Relaxed structures: IrSi on amorphous HfO2

The learned potential PET-MAD made the oxide and the electrode by melting and quenching. DFT then relaxed the atoms toward forces of 0.1 eV/Å.

A periodic stack of oxide and electrode (Hf42Ir43O84Si43), relaxed in r2SCAN:
212
Lattice="10.5 0 0 0 10.5 0 0 0 26.9672" pbc="T T T"
Hf 6.756 7.527 0.135
Hf 1.018 1.83 0.159
Hf 5.73 4.485 0.308
O 7.621 5.759 0.511
Hf 10.15 9.072 0.646
O 9.627 2.516 0.705
Hf 7.694 1.734 0.923
O 1.071 0.023 1.056
O 10.444 5.153 1.187
O 5.769 2.702 1.425
O 1.253 8.124 1.498
O 8.923 10.419 1.536
O 3.801 10.347 1.643
O 2.391 5.87 1.712
O 6.578 0.161 1.93
O 1.365 2.673 2.02
O 6.605 7.788 2.098
O 9.265 7.8 2.05
O 8.02 3.773 2.191
O 5.624 5.192 2.251
Hf 9.993 3.616 2.584
Hf 7.543 5.868 2.718
Hf 0.79 6.455 2.69
Hf 2.151 9.57 2.662
Hf 7.928 9.178 2.885
O 3.981 1.995 3.214
Hf 5.16 0.368 3.257
Hf 5.46 3.53 3.397
O 9.458 5.555 3.61
O 1.461 0.621 3.75
O 1.176 4.493 3.788
O 3.904 9.319 3.845
Hf 2.251 2.782 3.888
O 1.351 8.014 4.016
O 9.416 2.377 4.09
O 6.404 1.917 4.207
O 7.696 7.275 4.336
O 9.117 9.8 4.406
O 7.049 4.567 4.454
O 6.417 9.665 4.507
O 3.933 3.858 4.822
Hf 10.426 0.809 5.077
Hf 4.872 8.129 5.219
O 5.052 6.215 5.372
Hf 7.716 2.833 5.512
Hf 8.866 6.105 5.505
O 1.209 2.425 5.656
O 0.386 6.148 6.01
Hf 1.284 8.091 6.079
Hf 7.898 9.625 6.092
O 8.508 1.058 6.171
O 9.135 4.188 6.169
O 3.217 8.16 6.217
O 0.649 9.931 6.266
O 9.16 7.984 6.487
Hf 0.656 4.12 6.598
Hf 4.663 4.757 6.574
O 6.194 8.502 6.72
O 6.197 3.432 6.803
O 2.662 4.605 7.198
Si 9.404 8 8.212
Si 6.062 8.067 8.349
Ir 6.684 2.614 8.85
Ir 1.233 8.704 8.813
Si 5.891 0.23 8.898
Si 2.308 4.861 8.863
Ir 0.227 6.158 8.999
Ir 8.103 9.853 8.98
Ir 0.149 3.471 9.1
Ir 4.62 6.362 9.099
Ir 3.999 1.609 9.201
Ir 7.747 6.443 9.254
Ir 4.079 9.228 9.317
Si 8.994 1.584 9.363
Si 2.162 0.219 9.649
Si 8.387 4.084 9.651
Si 5.94 4.62 9.829
Si 2.474 7.121 9.92
Si 2.074 2.61 10.067
Si 10.194 9.707 10.238
Ir 3.681 4.18 10.737
Si 7.674 8.232 10.782
Ir 0.403 1.351 11.046
Si 9.597 6.117 11.032
Si 5.261 1.793 11.101
Ir 7.685 1.957 11.348
Ir 6.224 10.027 11.307
Si 4.027 8.945 11.631
Ir 9.81 3.802 11.788
Ir 7.339 5.041 11.807
Ir 1.758 9.534 11.839
Si 1.663 4.667 12.054
Ir 9.641 8.416 12.156
Ir 2.83 6.784 12.281
Ir 5.785 7.425 12.265
Si 8.335 10.357 12.321
Si 4.75 5.359 12.734
Ir 4.137 0.526 12.909
Si 8.028 6.976 12.94
Ir 2.453 2.644 12.951
Ir 5.427 3.141 13.018
Si 1.148 0.73 13.335
Ir 0.078 6.009 13.334
Si 7.749 3.279 13.455
Ir 9.322 1.486 13.645
Si 1.007 8.129 13.628
Si 5.782 9.521 13.67
Si 0.353 3.592 13.957
Ir 3.151 8.791 14.337
Ir 2.39 4.967 14.572
Ir 7.972 5.361 14.616
Si 6.249 7.122 14.68
Si 3.929 2.956 14.853
Ir 9.763 9.424 14.877
Ir 5.591 1.163 15.127
Ir 2.591 0.921 15.221
Ir 5.125 5.177 15.204
Si 9.809 7.073 15.258
Si 7.913 0.861 15.412
Si 3.289 6.836 15.577
Si 0.251 1.158 15.822
Ir 6.848 9.152 15.776
Si 1.419 9.386 15.847
Ir 9.548 3.16 15.886
Si 4.479 9.833 16.058
Si 0.883 4.558 16.309
Si 7.242 4.367 16.766
Ir 3.272 3.606 17.015
Ir 9.308 5.732 17.005
Ir 6.543 6.679 17.25
Si 4.956 1.975 17.397
Ir 7.338 2.121 17.38
Si 8.404 8.018 17.447
Ir 0.28 8.096 17.429
Ir 8.845 10.305 17.478
Si 4.661 5.34 17.569
Ir 2.69 6.511 17.821
Ir 1.261 0.251 17.918
Si 6.471 10.467 17.932
Ir 4.157 10.176 18.314
Si 9.488 1.985 18.369
Ir 0.799 3.351 18.406
Si 0.513 5.753 18.501
Si 4.71 7.787 18.477
Si 2.714 1.953 18.688
Si 2.244 8.633 18.691
O 7.445 4.964 20.116
O 0.102 6.123 20.059
O 5.104 7.455 20.098
Hf 7.148 6.84 20.155
O 2.9 1.836 20.391
O 1.982 8.428 20.394
O 8.721 7.939 20.865
Hf 1.955 10.496 20.935
O 7.434 1.168 21.016
Hf 7.403 3.222 21.046
Hf 0.408 4.274 21.044
O 5.329 2.707 21.098
O 10.44 9.806 21.077
Hf 0.187 7.757 21.288
O 3.934 10.028 21.394
O 3.051 5.127 21.469
O 6.437 9.431 21.526
O 9.323 3.42 21.639
Hf 8.463 10.013 21.767
Hf 5.514 0.802 21.948
Hf 3.438 3.238 21.895
O 6.583 6.751 22.086
Hf 4.863 8.221 22.093
O 1.364 2.942 22.211
O 0.654 5.888 22.44
O 1.618 0.411 22.856
O 9.335 0.85 22.953
O 7.034 3.753 22.966
O 2.905 8.157 23.207
O 4.217 1.915 23.282
Hf 2.512 6.023 23.256
O 0.305 8.215 23.3
O 4.609 6.466 23.504
O 6.773 0.824 23.568
Hf 0.135 1.995 23.62
O 8.329 8.917 23.586
O 2.975 4.137 23.844
Hf 6.588 5.674 23.77
O 5.246 9.222 23.832
Hf 1.581 9.536 24.333
Hf 7.215 2.507 24.719
O 9.233 3.056 24.728
O 8.433 5.704 24.665
Hf 9.522 7.513 24.75
Hf 7.018 9.722 24.853
O 5.699 4.163 25.033
O 6.51 7.386 24.956
Hf 3.942 2.952 25.134
O 0.71 0.899 25.215
Hf 4.367 7.742 25.176
O 2.666 6.534 25.336
O 3.162 9.441 25.648
O 0.337 8.792 25.728
O 5.397 1.616 25.751
O 0.081 6.142 25.855
O 7.783 0.838 26.029
O 0.946 3.7 26.144
Hf 9.408 4.496 26.283
O 8.418 8.491 26.282
O 2.925 1.683 26.372
O 5.664 9.24 26.445
O 7.466 3.409 26.563
Hf 4.265 0.224 26.743
O 3.719 4.208 26.764
Hf 1.939 5.369 26.848
O 5.04 6.535 26.773

A periodic stack of oxide and electrode (Hf42Ir43O84Si43), relaxed in r2SCAN:
212
Lattice="10.5 0 0 0 10.5 0 0 0 27.2655" pbc="T T T"
O 9.677 0.145 0.015
O 6.901 1.295 0.031
O 3.23 4.231 0.16
O 1.51 6.442 0.437
O 8.362 3.828 0.547
O 4.189 6.443 0.504
Hf 6.395 3.238 0.67
Hf 5.366 0.218 0.776
O 4.313 8.935 0.886
Hf 5.891 7.362 1.063
O 4.637 2.197 1.207
O 6.957 9.285 1.21
O 9.872 5.734 1.52
O 1.865 8.85 1.466
O 2.075 1.119 1.569
Hf 10.194 3.753 1.56
O 9.816 8.431 1.775
Hf 0.183 10.322 1.772
O 7.549 6.628 1.935
Hf 3.497 4.759 2.123
O 10.116 1.879 2.211
O 5.538 4.721 2.205
O 1.594 3.836 2.327
Hf 0.757 7.069 2.287
O 6.949 2.592 2.744
O 5.152 0.147 2.78
O 8.74 10.438 2.844
O 2.903 6.475 2.933
Hf 8.086 8.513 2.99
Hf 3.546 9.233 3.046
O 5.339 7.944 3.074
Hf 1.891 1.956 3.429
Hf 7.081 4.715 3.527
O 3.649 3.208 3.565
O 0.799 0.158 3.662
O 9.024 3.937 3.657
Hf 8.848 1.694 3.86
O 1.597 8.359 3.916
Hf 5.251 1.912 3.966
O 0.68 5.935 4.05
O 3.325 0.598 4.19
O 9.527 7.982 4.392
O 7.253 6.48 4.473
O 0.408 2.548 4.699
O 7.269 9.045 4.808
O 5.917 3.916 4.902
O 7.021 1.373 5.013
Hf 2.447 6.765 5.003
O 3.739 8.661 5.049
Hf 0.248 4.449 5.22
Hf 5.605 7.805 5.198
Hf 0.384 9.478 5.31
O 9.377 0.488 5.439
O 4.374 6.141 5.407
O 2.22 4.753 5.776
O 4.312 2.089 5.929
Hf 8.541 7.047 5.974
Hf 4.265 4.193 6.154
O 1.63 0.073 6.346
O 9.396 5.331 6.329
Hf 7.642 10.441 6.274
Hf 3.544 0.203 6.397
O 1.369 7.775 6.485
O 5.551 9.744 6.46
O 6.721 7.25 6.784
O 9.237 8.872 6.856
Si 1.804 7.804 8.134
Si 5.599 9.642 8.2
Si 8.997 8.675 8.569
Ir 4.713 4.613 8.792
Si 2.975 2.996 8.928
Ir 6.921 7.673 8.879
Ir 7.535 0.159 9.005
Si 4.07 6.947 9.034
Ir 3.481 9.31 8.951
Ir 4.884 1.39 9.076
Ir 2.089 5.643 9.051
Si 6.914 2.475 9.206
Ir 0.659 3.089 9.184
Si 6.899 5.325 9.236
Si 10.26 5.282 9.346
Ir 0.113 7.57 9.74
Si 9.351 1.66 9.768
Ir 8.552 3.898 10.042
Si 1.452 9.622 10.088
Ir 9.706 10.026 10.612
Ir 2.585 1.317 10.7
Si 7.551 8.841 10.853
Si 4.537 10.389 10.937
Si 2.359 6.821 11.116
Ir 5.859 3.378 11.203
Si 4.211 5.222 11.214
Ir 8.341 6.547 11.216
Ir 4.631 7.702 11.199
Si 1.028 3.027 11.416
Si 0.839 0.505 12.2
Si 3.691 2.854 12.226
Si 10.406 6.371 12.232
Ir 1.084 8.451 12.228
Si 7.073 1.49 12.315
Ir 9.45 1.928 12.331
Si 7.847 4.437 12.251
Ir 2.019 4.886 12.51
Ir 6.114 9.753 12.506
Ir 5.966 5.776 12.689
Si 7.366 7.74 13.041
Si 3.472 8.854 13.038
Ir 3.816 0.687 13.316
Si 0.465 3.513 13.823
Ir 5.781 2.76 13.933
Si 4.051 5.431 13.981
Ir 8.521 3.597 14.282
Ir 1.313 10.058 14.31
Si 9.586 0.497 14.351
Ir 2.412 7.208 14.425
Ir 3 3.226 14.513
Ir 0.028 5.817 14.513
Ir 5.209 7.771 14.472
Si 6.062 0.478 14.581
Si 10.191 8.346 14.576
Ir 7.862 9.228 14.907
Ir 6.268 5.197 15.405
Si 2.682 1.167 15.547
Ir 0.533 1.983 15.553
Ir 4.322 10.097 15.826
Si 6.98 2.923 15.962
Si 8.631 5.171 16.035
Si 6.959 7.41 16.144
Ir 3.271 5.264 16.262
Si 3.81 7.696 16.446
Ir 8.609 1.049 16.539
Si 1.334 6.845 16.535
Ir 4.664 2.674 16.652
Ir 9.473 7.325 16.662
Ir 0.534 4.639 17.195
Ir 6.583 9.873 17.473
Si 5.3 4.702 17.579
Si 9.049 9.468 17.566
Si 10.297 2.247 17.754
Ir 8.408 3.528 17.835
Si 4.064 0.813 17.855
Ir 1.034 8.816 17.929
Si 6.687 1.702 17.988
Ir 7.18 6.086 18.02
Ir 2.055 2.336 18.137
Ir 3.925 9.045 18.388
Si 2.615 4.592 18.507
Si 9.465 5.695 18.611
Ir 4.185 6.372 18.74
Si 6.147 8.018 18.931
Si 2.051 0.122 19.043
Si 2.232 7.556 19.451
O 9.87 6.229 20.131
O 6.803 8.2 20.492
O 2.189 0.563 20.692
O 7.028 4.66 20.784
Hf 1.099 2.418 20.934
O 5.316 0.092 20.992
Hf 7.873 6.4 21.118
O 1.577 4.288 21.441
O 9.805 2.285 21.555
Hf 0.905 6.248 21.748
Hf 3.875 0.987 21.915
O 4.365 3.021 21.865
Hf 6.735 9.652 21.97
O 8.72 10.387 22.178
Hf 6.05 4.185 22.394
O 9.441 5.706 22.431
O 2.873 6.315 22.638
O 8.123 8.024 22.671
O 2.076 2.054 22.751
O 6.543 6.113 22.757
O 0.625 7.926 22.756
O 3.094 9.605 22.929
Hf 8.639 1.724 23.111
O 6.657 1.055 23.156
Hf 2.79 3.99 23.212
O 5.589 8.619 23.25
O 7.687 3.52 23.338
Hf 9.758 9.119 23.372
Hf 3.702 7.767 23.751
O 4.632 4.61 23.898
O 4.233 1.17 23.956
O 0.991 4.951 23.994
Hf 9.353 4.74 24.129
O 0.361 0.175 24.217
O 9.9 2.812 24.411
Hf 7.001 7.396 24.389
Hf 2.551 0.192 24.561
O 8.335 0.878 25.12
Hf 5.937 1.262 25.104
O 7.825 5.685 25.067
O 5.154 6.971 25.125
O 8.781 8.622 25.052
O 2.688 3.414 25.234
O 2.828 8.855 25.368
O 2.855 6.296 25.501
Hf 10.267 1.454 25.824
O 6.151 9.871 25.809
Hf 4.651 5.078 25.874
O 5.625 3.144 25.975
Hf 1.455 4.94 26.046
O 10.008 5.442 26.035
O 1.632 0.893 26.232
O 4.128 0.804 26.408
Hf 7.958 9.686 26.604
O 7.331 7.614 26.729
O 0.617 3.132 27.065
Hf 2.857 7.812 27.132
Hf 2.869 2.177 27.235
O 6.311 5.271 27.167
Hf 8.35 5.846 27.192

A periodic stack of oxide and electrode (Hf42Ir43O84Si43), relaxed in r2SCAN:
212
Lattice="10.5 0 0 0 10.5 0 0 0 27.1964" pbc="T T T"
O 10.141 2.008 0.073
O 4.159 9.525 0.072
Hf 0.627 3.939 0.235
O 6.812 9.017 0.181
Hf 0.926 0.156 0.307
Hf 4.422 5.664 0.579
O 9.035 7.476 0.605
O 6.57 5.533 0.744
O 2.895 7.155 0.727
O 5.169 1.325 1.006
Hf 3.51 2.758 1.068
Hf 0.672 7.419 1.149
Hf 7.251 7.296 1.601
O 7.331 2.763 1.696
O 5.183 7.292 1.7
O 1.901 9.361 1.863
O 1.736 3.243 1.972
O 9.888 3.857 1.953
Hf 3.914 8.808 1.951
Hf 9.176 1.909 2.056
O 4.135 4.584 2.163
O 0.312 0.698 2.271
O 0.711 6.074 2.689
O 10.153 8.438 2.756
Hf 5.945 1.574 2.924
O 7.796 0.584 2.97
O 4.825 10.216 3.049
O 4.03 2.332 3.076
O 7.044 8.431 3.225
O 7.774 6.006 3.387
Hf 0.723 4.05 3.582
Hf 0.971 9.816 3.696
O 3.351 8.3 3.869
O 9.346 2.654 3.988
O 6.25 3.446 4.015
Hf 4.291 4.133 4.127
Hf 9.895 7.024 4.174
O 2.405 4.976 4.511
Hf 8.034 4.192 4.594
Hf 7.708 9.851 4.639
O 9.808 0.012 4.653
O 9.887 5.097 4.807
O 4.763 6.104 4.774
Hf 6.602 7.071 4.843
O 2.396 0.258 4.87
O 6.029 0.829 4.952
O 1.005 7.886 4.977
Hf 2.794 6.902 5.13
Hf 4.327 9.941 5.071
O 8.492 7.973 5.236
O 0.988 2.719 5.262
O 5.984 8.832 5.494
Hf 9.682 1.619 5.816
O 4.159 2.935 5.781
O 7.209 5.444 6.006
O 7.961 2.759 6.143
Hf 2.516 1.929 6.386
O 3.493 8.392 6.397
O 8.226 0.06 6.586
Hf 6.028 2.158 6.751
O 4.15 0.565 6.864
O 0.65 0.908 7.048
Si 6.779 5.558 7.68
Si 3.22 8.014 7.966
Si 7.975 9.973 8.186
Si 4.106 0.68 8.634
Si 0.561 1.471 8.594
Ir 7.238 7.667 8.672
Ir 5.581 3.874 8.757
Ir 9.784 7.554 9.002
Ir 2.715 2.505 9.088
Ir 6.382 1.078 9.184
Si 3.361 4.76 9.195
Ir 1.948 6.725 9.34
Ir 8.24 4.936 9.387
Ir 4.679 6.789 9.367
Si 0.063 5.392 9.485
Si 5.723 9.255 9.574
Ir 9.145 0.64 9.861
Ir 3.378 9.281 9.888
Si 7.934 2.706 10.018
Ir 10.359 3.123 10.011
Si 0.818 8.92 10.059
Ir 1.323 0.693 10.575
Si 6.71 6.26 10.559
Si 5.219 2.474 10.814
Ir 7.499 9.403 11.11
Si 9.186 7.676 11.2
Ir 1.913 4.586 11.295
Ir 4.948 4.846 11.36
Si 3.514 6.801 11.504
Ir 5.043 0.115 11.778
Ir 9.774 5.5 11.934
Ir 1.33 7.334 12.029
Ir 3.171 2.09 12.052
Ir 10.144 9.628 12.081
Si 0.711 2.556 12.161
Si 2.817 10.153 12.184
Ir 8.682 2.792 12.285
Si 7.286 4.652 12.549
Si 8.314 0.493 12.639
Ir 7.366 7.016 12.691
Si 5.709 8.691 13.013
Si 3.535 4.204 13.144
Ir 5.726 2.913 13.205
Si 0.939 4.742 13.508
Ir 4.682 6.597 13.595
Si 9.088 8.375 13.841
Si 5.623 0.507 14.046
Si 1.991 1.313 14.043
Ir 1.518 9.493 13.959
Si 2.582 7.355 14.253
Ir 0.06 2.661 14.467
Si 8.186 2.222 14.555
Ir 0.163 6.757 14.579
Ir 6.807 5.297 14.836
Ir 9.444 0.058 14.855
Ir 7.021 9.306 14.978
Ir 4.231 9.092 15.119
Si 4.865 4.017 15.226
Ir 2.71 5.049 15.151
Ir 6.182 1.989 15.838
Si 6.042 7.303 15.784
Si 0.263 4.606 15.891
Si 8.745 6.103 16.02
Si 4.074 0.84 16.078
Si 1.187 0.041 16.175
Ir 2.245 2.288 16.193
Ir 8.529 3.718 16.392
Si 9.932 8.56 16.389
Ir 1.845 8.269 16.467
Si 7.93 0.52 16.855
Ir 10.054 1.446 17.154
Si 6.454 4.371 17.186
Ir 7.878 7.908 17.359
Si 4.068 8.329 17.399
Ir 4.232 3.545 17.524
Ir 5.681 10.294 17.548
Ir 1.647 4.588 17.8
Ir 5.393 6.405 18.113
Si 1.069 6.971 18.247
Si 9.951 3.495 18.32
Si 1.558 2.191 18.465
Ir 9.539 5.733 18.49
Si 4.746 1.594 18.628
Si 3.541 5.314 18.888
Si 6.173 8.477 18.962
Si 7.456 6.318 19.293
O 1.508 7.465 19.809
O 4.233 1.441 20.238
Hf 1.157 5.311 20.616
O 3.306 5.27 20.58
O 1.197 10.482 20.659
O 1.144 3.313 21.048
Hf 2.195 1.524 21.143
O 8.908 8.546 21.097
Hf 0.542 8.697 21.2
O 5.936 3.426 21.442
Hf 5.095 5.251 21.578
O 7.634 0.994 21.749
O 9.131 3.784 21.684
O 0.042 6.632 21.732
Hf 5.666 1.287 21.809
Hf 8.553 6.592 21.848
O 5.815 9.79 22.276
O 4.777 7.121 22.511
O 6.889 5.481 22.596
O 2.064 8.611 22.558
Hf 8.048 9.685 22.562
O 3.637 0.763 22.689
O 1.678 4.973 22.848
Hf 7.628 3.554 22.933
Hf 0.172 3.537 23.002
Hf 4.133 8.975 23.023
O 10.127 9.543 22.999
O 1.328 1.833 23.08
O 7.525 7.789 23.184
O 6.174 2.131 23.569
O 4.54 4.799 23.574
O 9.18 5.227 23.614
O 9.111 2.494 24.048
Hf 6.035 6.535 24.271
Hf 0.921 8.885 24.382
Hf 2.548 1.192 24.606
Hf 2.51 5.108 24.612
O 3.089 3.11 24.728
O 2.901 9.634 24.703
O 8.044 10.14 24.73
O 2.092 7.09 24.782
O 5.093 8.422 24.755
Hf 5.088 3.128 24.888
O 6.764 4.31 24.985
O 0.669 4.25 25.139
O 9.925 7.75 25.1
O 0.668 0.425 25.247
O 4.599 1.132 25.371
Hf 9.474 5.783 25.468
Hf 9.094 1.219 25.567
O 7.576 6.762 25.61
O 4.416 6.228 25.774
Hf 3.363 8.078 26.047
Hf 8.375 8.639 26.141
O 7.264 1.723 26.372
Hf 5.747 0.229 26.696
O 8.99 4.251 26.674
O 1.339 8.794 26.654
O 5.044 3.627 26.935
O 2.373 1.493 27.046
O 9.45 10.13 27.024
O 2.663 4.419 27.092
O 0.432 5.923 27.064
Hf 7.151 3.783 27.161

A periodic stack of oxide and electrode (Hf42Ir43O84Si43), relaxed in r2SCAN:
212
Lattice="10.5 0 0 0 10.5 0 0 0 27.1793" pbc="T T T"
Hf 7.987 4.316 0.145
Hf 3.126 8.806 0.162
Hf 8.131 9.383 0.172
Hf 5.338 6.348 0.351
O 1.927 0.086 0.629
O 9.647 8.048 0.573
O 4.351 4.614 0.967
O 7.012 0.599 1.096
O 2.046 2.847 1.06
O 1.742 5.43 1.084
O 4.441 10.124 1.075
O 6.681 8.434 1.186
O 9.716 5.088 1.3
O 7.021 5.699 1.36
O 3.951 7.406 1.393
O 1.55 7.902 1.551
O 4.582 2.003 1.652
O 10.283 2.081 1.667
O 7.762 3.327 1.919
O 9.095 10.053 2.034
Hf 0.62 3.92 2.23
Hf 2.971 0.666 2.412
Hf 8.485 1.483 2.548
Hf 6.014 9.804 2.532
Hf 10.411 8.602 2.66
Hf 4.096 3.634 2.8
Hf 8.193 5.304 3.036
Hf 2.788 6.643 2.967
O 4.599 5.581 3.21
O 9.058 7.094 3.232
O 1.348 10.148 3.242
O 2.23 4.555 3.382
O 6.838 0.888 3.557
O 4.272 10.154 3.577
O 2.787 2.174 3.69
O 9.646 3.984 3.772
O 1.219 7.128 4.165
O 6.651 8.965 4.32
O 3.925 7.607 4.366
O 9.306 1.168 4.509
O 7.098 6.012 4.594
O 9.863 9.059 4.592
O 4.811 3.601 4.703
Hf 8.291 7.804 5.141
Hf 5.007 5.884 5.195
Hf 0.79 10.447 5.205
Hf 7.492 0.389 5.419
Hf 2.484 3.336 5.451
Hf 4.421 9.279 5.467
O 0.923 1.919 5.615
O 7.542 2.466 5.765
O 3.035 5.396 5.805
O 2.598 9.819 5.759
Hf 9.652 2.9 5.872
O 0.648 4.398 5.966
O 5.553 0.497 6.111
Hf 1.232 6.339 6.079
O 9.588 6.689 6.312
O 8.087 9.298 6.432
O 5.145 7.553 6.53
Hf 5.549 2.649 6.567
O 3.566 2.483 6.756
O 5.668 4.764 6.813
Si 0.713 9.455 7.809
Si 9.581 6.605 8.053
Si 5.44 7.873 8.19
Si 6.025 4.867 8.444
Ir 5.996 10.268 8.361
Ir 0.438 4.657 8.516
Ir 9.591 2.441 8.62
Ir 1.361 7.303 8.65
Si 8.245 0.52 8.855
Ir 6.844 2.564 8.851
Si 2.65 5.108 8.958
Si 8.401 4.433 9.149
Ir 7.414 6.656 9.067
Ir 9.277 8.775 9.114
Si 1.107 1.616 9.611
Si 5.006 1.398 9.703
Ir 4.441 3.79 9.777
Ir 4.102 6.674 9.828
Si 7.068 8.915 9.961
Ir 1.488 9.77 9.997
Si 3.516 8.756 10.659
Si 0.165 4.696 10.856
Ir 9.297 0.776 11.007
Ir 3.11 1.318 11.058
Si 10.357 8.496 11.073
Si 6.127 4.665 11.164
Ir 5.368 10.12 11.307
Ir 8.292 5.262 11.441
Ir 6.223 7.337 11.525
Si 2.53 6.566 11.848
Ir 0.79 2.655 11.92
Ir 5.612 2.41 11.965
Si 8.943 2.934 11.953
Si 0.924 0.33 12.225
Ir 0.192 6.575 12.233
Ir 4.218 5.109 12.351
Si 7.367 0.585 12.473
Si 3.16 3.073 12.646
Si 8.239 7.535 12.578
Ir 1.915 8.75 12.725
Si 3.74 10.253 12.994
Ir 9.607 9.386 13.125
Ir 7.522 3.568 13.683
Si 5.401 6.94 13.651
Si 8.903 5.415 13.789
Ir 6.689 9.01 13.83
Si 1.115 3.301 14.146
Ir 10.203 1.288 14.324
Si 5.433 2.416 14.326
Ir 3.194 6.878 14.353
Si 0.7 7.691 14.512
Ir 7.271 1.032 14.949
Ir 5.202 4.916 14.949
Ir 0.37 5.336 15.013
Ir 8.823 7.508 15.016
Ir 4.553 0.23 15.147
Ir 3.245 2.75 15.124
Si 9.304 3.249 15.336
Si 1.714 1.052 15.548
Ir 2.179 9.217 15.517
Si 2.753 4.949 15.592
Si 4.638 8.439 15.576
Si 10.222 9.829 15.727
Si 7.039 6.058 15.897
Si 7.618 9.364 15.982
Ir 7.096 3.572 16.448
Ir 0.923 7.026 16.975
Si 4.979 4.535 17.316
Si 0.588 4.645 17.349
Si 3.603 0.091 17.468
Si 7.353 1.428 17.49
Ir 4.867 2.082 17.514
Ir 5.072 7.048 17.496
Ir 1.776 2.517 17.581
Ir 6.022 9.954 17.603
Ir 7.939 7.325 17.748
Ir 9.466 2.911 17.773
Si 2.921 7.826 17.802
Si 8.287 5.004 17.865
Ir 9.128 10.199 17.867
Ir 2.863 5.32 18.064
Ir 1.407 9.689 18.07
Si 10.016 7.916 18.553
Si 0.408 1.19 18.865
Si 3.521 3.249 18.915
Si 6.351 8.258 19.082
O 10.392 7.546 20.22
O 0.933 1.099 20.54
O 3.474 3.095 20.656
Hf 1.054 9.227 20.659
O 6.382 8.316 20.834
O 4.273 0.119 21.104
O 7.278 0.512 21.083
O 2.718 8.228 21.091
O 8.371 5.36 21.203
O 6.424 3.248 21.336
O 9.359 2.453 21.364
O 4.703 6.411 21.459
O 9.768 9.887 21.521
Hf 2.726 1.367 21.553
Hf 3.336 4.961 21.626
O 1.449 5.367 21.843
Hf 6.708 6.408 21.828
Hf 4.435 8.667 21.841
Hf 10.213 6.365 21.926
Hf 5.842 1.445 21.988
Hf 7.922 9.565 22.19
Hf 8.112 3.614 22.292
Hf 10.283 1.198 22.505
O 1.683 10.247 22.487
O 8.383 7.47 22.66
O 1.574 2.222 23.04
O 4.053 1.591 23.133
O 6.008 10.037 23.083
O 0.514 7.73 23.16
O 4.077 4.341 23.315
O 6.869 5.094 23.448
O 9.517 5.195 23.517
O 6.072 7.496 23.553
O 8.713 0.228 23.674
O 6.782 2.38 23.728
O 3.688 8.724 23.73
O 9.467 2.619 23.916
Hf 1.731 8.9 24.133
Hf 7.948 6.554 24.614
Hf 2.837 1.518 24.691
Hf 5.442 4.142 24.776
Hf 5.613 9.069 24.864
Hf 10.432 4.155 24.988
O 1.345 0.181 25.089
Hf 8.136 1.566 25.177
O 7.586 8.242 25.604
O 4.085 0.081 25.717
O 1.475 2.749 25.732
O 6.709 0.115 25.833
O 1.386 5.31 25.755
O 4.131 2.709 25.862
O 4.265 5.364 25.861
O 6.758 5.444 25.958
O 9.341 5.75 25.987
O 1.691 8.023 26.032
O 4.717 7.972 26.305
O 6.735 2.815 26.367
O 9.383 3.088 26.365
O 9.357 0.464 26.516
Hf 2.809 4.23 26.822
Hf 5.336 1.248 27.061
Hf 0.591 1.377 27.088
Hf 0.499 6.661 27.173
